Relaxed crystal structures

Rh3IrAl4 (I4/mmm), relaxed in r2SCAN:
{"group": "I4/mmm", "cell": {"a": 4.216, "c": 11.934}, "sites": [["Ir", "2a", 0, 0, 0], ["Rh", "2b", 0, 0, 0.5], ["Al", "8g", 0, 0.5, 0.1256], ["Rh", "4e", 0, 0, 0.2496]]}

TiRh4Al3 (I4/mmm), relaxed in r2SCAN:
{"group": "I4/mmm", "cell": {"a": 4.264, "c": 11.983}, "sites": [["Ti", "2a", 0, 0, 0], ["Al", "2b", 0, 0, 0.5], ["Rh", "8g", 0, 0.5, 0.1262], ["Al", "4e", 0, 0, 0.2518]]}

Rh4BeAl3 (I4/mmm), relaxed in r2SCAN:
{"group": "I4/mmm", "cell": {"a": 4.144, "c": 11.712}, "sites": [["Be", "2a", 0, 0, 0], ["Al", "2b", 0, 0, 0.5], ["Rh", "8g", 0, 0.5, 0.1224], ["Al", "4e", 0, 0, 0.2472]]}

Rh3PtAl4 (I4/mmm), relaxed in r2SCAN:
{"group": "I4/mmm", "cell": {"a": 4.11, "c": 12.808}, "sites": [["Pt", "2a", 0, 0, 0], ["Rh", "2b", 0, 0, 0.5], ["Al", "8g", 0, 0.5, 0.1284], ["Rh", "4e", 0, 0, 0.253]]}

RuRh2PtAl4 (I4/mmm), relaxed in r2SCAN:
{"group": "I4/mmm", "cell": {"a": 4.221, "c": 12.023}, "sites": [["Pt", "2a", 0, 0, 0], ["Ru", "2b", 0, 0, 0.5], ["Al", "8g", 0, 0.5, 0.1265], ["Rh", "4e", 0, 0, 0.2519]]}

ScRh4Al3 (I4/mmm), relaxed in r2SCAN:
{"group": "I4/mmm", "cell": {"a": 4.288, "c": 12.177}, "sites": [["Sc", "2a", 0, 0, 0], ["Al", "2b", 0, 0, 0.5], ["Rh", "8g", 0, 0.5, 0.1302], ["Al", "4e", 0, 0, 0.2522]]}

CePt5Al2 (I4/mmm), relaxed in r2SCAN:
{"group": "I4/mmm", "cell": {"a": 4.144, "c": 15.206}, "sites": [["Ce", "2a", 0, 0, 0], ["Pt", "2b", 0, 0, 0.5], ["Pt", "8g", 0, 0.5, 0.147], ["Al", "4e", 0, 0, 0.2522]]}

Rh3IrAl4 (Im-3m), relaxed in r2SCAN:
{"group": "Im-3m", "cell": {"a": 5.964}, "sites": [["Ir", "2a", 0, 0, 0], ["Rh", "6b", 0, 0.5, 0.5], ["Al", "8c", 0.25, 0.25, 0.25]]}

Rh3IrAl4 (P4/mmm), relaxed in r2SCAN:
{"group": "P4/mmm", "cell": {"a": 2.979, "c": 11.941}, "sites": [["Ir", "1a", 0, 0, 0], ["Rh", "1b", 0, 0, 0.5], ["Rh", "2g", 0, 0, 0.2508], ["Al", "2h", 0.5, 0.5, 0.1268], ["Al", "2h", 0.5, 0.5, 0.3755]]}
